Relaxed surfaces of KGaSb4 (Pnma)

Miller indices refer to the conventional cell with roughly a = 10.3 Å, b = 4.2 Å, c = 17.8 Å. A slab's termination, or an adsorbate's site, needn't be the most stable one. Unless it was free, the lattice is the bulk crystal's, which may come from another functional.

A (001) slab (8 Ga, 8 K and 32 Sb atoms), relaxed in r2SCAN+rVV10 with the first 24 atoms held:
48
Lattice="8.4366 0 0 0 10.3829 0 0 0 33.3345" pbc="T T F"
Ga 3.164 8.437 13.174
Ga 7.382 8.437 13.174
Sb 1.055 6.904 13.71
Sb 5.273 6.904 13.71
K 1.055 3.285 14.309
K 5.273 3.285 14.309
Sb 3.164 0.329 14.576
Sb 7.382 0.329 14.576
Sb 1.055 10.054 16.4
Sb 5.273 10.054 16.4
K 3.164 7.098 16.667
K 7.382 7.098 16.667
Sb 3.164 3.478 17.266
Sb 7.382 3.478 17.266
Ga 1.055 1.946 17.802
Ga 5.273 1.946 17.802
Sb 1.055 6.418 19.501
Sb 5.273 6.418 19.501
Sb 3.164 4.517 19.906
Sb 7.382 4.517 19.906
Sb 3.164 9.708 19.957
Sb 7.382 9.708 19.957
Sb 1.055 1.227 20.363
Sb 5.273 1.227 20.363
K 5.273 8.387 7.999
Sb 1.055 1.598 8.208
Sb 5.273 1.616 8.29
Ga 3.134 2.796 9.244
Ga 7.412 2.796 9.244
Sb 3.123 9.05 10.582
Sb 7.423 9.05 10.582
Sb 1.055 0.656 10.938
Sb 5.273 0.584 10.993
Sb 1.055 5.977 11.037
Sb 5.273 5.961 11.039
Sb 3.157 4.053 11.517
Sb 7.388 4.053 11.517
Ga 1.055 7.158 22.049
Ga 5.273 7.173 22.082
Sb 3.17 8.69 22.612
Sb 7.376 8.69 22.612
K 3.186 1.98 23.113
K 7.359 1.98 23.113
Sb 1.055 4.817 23.382
Sb 5.273 4.88 23.442
Sb 3.147 4.92 25.294
Sb 7.399 4.92 25.294
K 1.055 7.81 25.443

A (101) slab (8 Ga, 8 K and 32 Sb atoms), relaxed in r2SCAN+rVV10 with the first 22 atoms held:
48
Lattice="4.2183 0 0 0 20.5848 0 0 0 32.3265" pbc="T T F"
Ga 1.055 13.272 12.193
Sb 3.164 9.671 12.424
Sb 3.164 5.465 13.08
Sb 3.164 16.386 13.352
Sb 3.164 13.582 13.787
K 1.055 2.675 13.922
Sb 1.055 6.774 14.517
Ga 1.055 19.568 14.528
K 1.055 10.931 15.112
Sb 1.055 16.994 15.198
Sb 3.164 0.219 15.581
Sb 1.055 5.018 16.745
Sb 3.164 8.828 17.128
K 3.164 14.891 17.215
Ga 3.164 6.254 17.799
Sb 3.164 19.048 17.809
K 3.164 2.562 18.404
Sb 1.055 12.239 18.539
Sb 1.055 9.436 18.974
Sb 1.055 20.357 19.246
Sb 1.055 16.151 19.902
Ga 3.164 12.55 20.133
Sb 3.164 3.581 8.009
K 3.164 9.585 8.48
Sb 1.055 20.131 8.493
Ga 3.164 1.085 8.921
Sb 3.164 13.274 8.875
Sb 1.055 6.972 9.586
K 3.164 17.578 9.577
Sb 1.055 4.147 9.872
Sb 1.055 14.779 9.997
Sb 1.055 10.945 10.94
Ga 3.164 7.306 11.182
Sb 3.164 1.17 11.624
Sb 1.055 19.824 11.773
Sb 3.164 5.998 20.554
Sb 1.055 4.068 20.702
Ga 1.055 18.515 21.145
Sb 3.164 14.877 21.386
Sb 3.164 11.043 22.33
Sb 3.164 1.09 22.454
K 1.055 8.244 22.75
Sb 3.164 18.85 22.74
Ga 1.055 4.152 23.405
Sb 1.055 12.548 23.452
Sb 3.164 5.691 23.834
K 1.055 16.237 23.847
Sb 1.055 1.656 24.317

A (001) slab (4 Ga, 4 K and 16 Sb atoms), relaxed in r2SCAN+rVV10 with the first 12 atoms held:
24
Lattice="4.2183 0 0 0 10.3829 0 0 0 32.7354" pbc="T T F"
Ga 3.164 8.437 12.575
Sb 1.055 6.904 13.111
K 1.055 3.285 13.71
Sb 3.164 0.329 13.977
Sb 1.055 10.054 15.801
K 3.164 7.098 16.068
Sb 3.164 3.478 16.667
Ga 1.055 1.946 17.203
Sb 1.055 6.418 18.902
Sb 3.164 4.517 19.307
Sb 3.164 9.708 19.358
Sb 1.055 1.227 19.764
Sb 1.055 1.546 7.706
Ga 3.164 2.771 8.664
Sb 3.164 9.046 9.957
Sb 1.055 0.55 10.438
Sb 1.055 5.919 10.457
Sb 3.164 4.043 10.954
Ga 1.055 7.112 21.471
Sb 3.164 8.682 22.008
K 3.164 2.016 22.495
Sb 1.055 4.803 22.817
Sb 3.164 4.942 24.749
K 1.055 7.793 24.755

A (103) slab (8 Ga, 8 K and 32 Sb atoms), relaxed in r2SCAN+rVV10 with the first 18 atoms held:
48
Lattice="4.2183 0 0 0 35.8632 0 0 0 25.6933" pbc="T T F"
K 1.055 30.283 10.877
Sb 3.164 8.747 11.228
Sb 3.164 19.56 11.204
Ga 3.164 6.077 11.319
Sb 1.055 21.413 11.794
Sb 1.055 2.801 11.873
Sb 1.055 33.723 12.151
Ga 3.164 35.32 12.445
K 3.164 15.663 12.767
K 1.055 11.182 12.926
Ga 1.055 27.388 13.248
Sb 3.164 28.985 13.542
Sb 3.164 24.044 13.821
Sb 3.164 5.432 13.9
Ga 1.055 20.769 14.374
Sb 1.055 7.285 14.49
Sb 1.055 18.098 14.465
K 3.164 32.426 14.816
K 1.055 1.911 8.072
Sb 3.164 20.059 8.354
Sb 3.164 14.854 8.502
Sb 3.164 32.315 8.513
Ga 1.055 18.519 8.551
Sb 1.055 8.949 9.287
Sb 3.164 27.41 9.311
Sb 1.055 34.029 9.301
Ga 1.055 11.603 9.429
K 3.164 23.61 9.841
Sb 1.055 16.282 9.879
Sb 1.055 5.013 10.077
Sb 3.164 12.813 10.459
Sb 3.164 1.342 10.631
Sb 1.055 26.286 10.811
Sb 3.164 0.56 14.882
Sb 1.055 25.503 15.063
Sb 1.055 14.033 15.234
Sb 3.164 21.832 15.617
Sb 3.164 10.563 15.814
K 1.055 3.236 15.853
Ga 3.164 15.242 16.264
Sb 3.164 17.896 16.406
Sb 3.164 28.68 16.392
Sb 1.055 35.298 16.382
Ga 3.164 8.326 17.142
Sb 1.055 11.991 17.191
Sb 1.055 30.394 17.18
Sb 1.055 6.786 17.339
K 3.164 24.934 17.622

A (102) slab (8 Ga, 8 K and 32 Sb atoms), relaxed in r2SCAN+rVV10 with the first 26 atoms held:
48
Lattice="4.2183 0 0 0 27.334 0 0 0 30.7615" pbc="T T F"
Sb 3.164 8.14 11.976
Ga 1.055 11.531 12.044
Sb 1.055 17.96 12.159
Sb 3.164 13.044 12.633
Ga 3.164 19.473 12.748
Sb 1.055 22.865 12.815
Ga 3.164 26.186 12.889
Sb 3.164 1.492 13.302
Sb 3.164 5.634 13.307
Sb 1.055 9.32 13.521
K 3.164 16.184 14.532
Sb 3.164 12.117 15.314
Sb 3.164 20.289 15.293
Sb 3.164 25.067 15.302
K 1.055 3.564 15.428
K 3.164 7.994 16.116
Sb 1.055 13.825 16.242
Sb 1.055 26.776 16.23
Sb 1.055 18.604 16.251
K 1.055 22.708 17.012
Sb 3.164 2.238 18.023
Sb 1.055 5.924 18.237
Sb 1.055 10.066 18.241
Ga 1.055 12.706 18.655
Sb 3.164 16.027 18.728
Ga 1.055 19.419 18.795
K 3.164 8.348 8.307
Sb 3.164 12.423 8.282
Sb 3.164 3.815 8.758
Sb 1.055 5.606 9.335
Sb 1.055 10.94 9.435
K 3.164 0.159 9.615
K 1.055 14.773 10.348
Sb 3.164 21.695 11.274
Sb 1.055 2.233 11.483
Sb 1.055 25.367 11.495
Ga 1.055 4.846 11.905
Sb 3.164 20.917 18.8
Sb 1.055 25.655 18.956
Ga 3.164 27.18 19.027
Sb 1.055 3.424 19.586
Ga 3.164 6.691 19.683
Sb 3.164 9.315 20.048
Sb 3.164 13.526 20.058
Sb 1.055 17.207 20.284
K 1.055 11.395 21.937
Sb 3.164 5.839 22.247
Sb 1.055 7.685 22.621

A (203) slab (12 Ga, 12 K and 48 Sb atoms), relaxed in r2SCAN+rVV10 with the first 39 atoms held:
72
Lattice="4.2183 0 0 0 47.2648 0 0 0 30.4676" pbc="T T F"
K 3.164 29.039 12.083
Sb 3.164 2.794 12.274
Ga 1.055 12.91 12.462
Sb 3.164 6.893 12.87
Sb 1.055 34.791 13.04
Sb 3.164 41.325 13.024
Sb 3.164 23.069 13.148
Sb 3.164 14.323 13.262
Sb 1.055 19.256 13.494
Sb 1.055 10.511 13.608
Sb 1.055 39.52 13.732
Sb 3.164 46.053 13.716
Sb 1.055 26.687 13.886
Ga 3.164 20.67 14.294
Sb 1.055 30.786 14.482
K 1.055 4.541 14.673
Sb 1.055 24.017 14.845
Sb 1.055 0.346 14.878
K 1.055 43.474 15.071
Ga 1.055 33.34 15.268
Ga 3.164 27.294 15.392
K 3.164 17.159 15.589
Sb 3.164 13.022 15.782
Sb 3.164 36.616 15.816
K 3.164 8.828 15.987
Sb 3.164 29.847 16.178
Ga 1.055 39.964 16.367
Sb 3.164 33.947 16.775
Sb 1.055 14.58 16.945
Sb 3.164 21.113 16.929
Sb 3.164 2.858 17.052
Sb 3.164 41.377 17.166
Sb 1.055 46.31 17.399
Sb 1.055 37.564 17.513
Sb 1.055 19.309 17.636
Sb 3.164 25.842 17.62
Sb 1.055 6.476 17.791
Ga 3.164 0.458 18.199
Sb 1.055 10.575 18.387
Sb 3.164 5.755 8.1
K 3.164 10.296 8.324
K 3.164 2.005 8.436
Sb 1.055 7.44 8.934
Sb 3.164 14.347 8.883
Sb 3.164 43.314 9.125
Sb 1.055 12.706 9.797
Sb 1.055 46.886 10.008
Sb 1.055 39.423 10.288
Ga 3.164 40.966 10.336
Sb 1.055 3.786 10.579
Sb 1.055 44.182 10.865
K 1.055 16.378 11.257
Ga 1.055 6.314 11.366
Ga 3.164 0.25 11.505
Sb 3.164 9.555 11.932
K 3.164 37.235 11.866
Sb 3.164 33.137 12.129
K 1.055 31.542 18.355
Sb 1.055 27.5 18.523
Sb 1.055 3.831 18.749
K 1.055 23.386 18.797
Ga 1.055 13.128 19.158
Ga 3.164 7.045 19.315
Sb 3.164 16.413 19.816
Sb 3.164 9.585 20.07
Ga 1.055 19.622 20.345
Sb 3.164 21.165 20.365
Sb 3.164 13.713 20.675
Sb 1.055 17.281 21.555
Sb 3.164 5.806 21.724
K 1.055 11.348 22.243
Sb 1.055 7.573 22.37
